Relaxed structures from a DFT study of these cases:
- solid Os(C5H5)2; molecular crystal, 4 formula units per primitive cell, hypothetical packing copied from the Ru analogue
- gaseous Os(C5H5)2; 4 formula units per primitive cell, hypothetical packing copied from the Ru analogue

They can include metastable forms, forms that only their symmetry keeps from distorting, and reference structures, such as a clean host or a free molecule. Many lattices were held, and may come from another functional.

The crystal (Os(C5H5)2), relaxed in rev-vdW-DF2 with the lattice free:
{"group": "Pnma", "cell": {"a": 6.948, "b": 8.722, "c": 12.801}, "sites": [["C", "4c", 0.0207, 0.75, 0.0808], ["C", "4c", 0.2455, 0.25, 0.1676], ["C", "8d", 0.0199, 0.1675, 0.4213], ["C", "8d", 0.085, 0.1162, 0.8864], ["C", "8d", 0.1494, 0.6166, 0.6336], ["C", "8d", 0.2441, 0.6675, 0.3333], ["H", "4c", 0.1126, 0.25, 0.2128], ["H", "4c", 0.1583, 0.75, 0.0403], ["H", "8d", 0.0412, 0.5025, 0.899], ["H", "8d", 0.1278, 0.0922, 0.4555], ["H", "8d", 0.1339, 0.5951, 0.2986], ["H", "8d", 0.189, 0.0023, 0.6478], ["Os", "4c", 0.237, 0.75, 0.4956]]}

A free molecule (10 C, 10 H and 1 Os atoms), relaxed in rev-vdW-DF2:
21
pbc="F F F"
H -0.666 2.195 1.857
H 1.907 1.324 1.822
H -2.29 0.017 1.862
H 1.873 -1.393 1.806
H -0.72 -2.2 1.83
H 2.29 -0.017 -1.862
H 0.666 -2.195 -1.857
H 0.72 2.2 -1.83
H -1.907 -1.324 -1.822
H -1.873 1.393 -1.806
C -0.343 1.157 1.837
C 1.02 0.696 1.818
C -1.203 0.004 1.839
C 1.002 -0.743 1.809
C -0.372 -1.17 1.822
C 1.203 -0.004 -1.839
C 0.343 -1.157 -1.837
C 0.372 1.17 -1.822
C -1.02 -0.696 -1.818
C -1.002 0.743 -1.809
Os 0 0 0
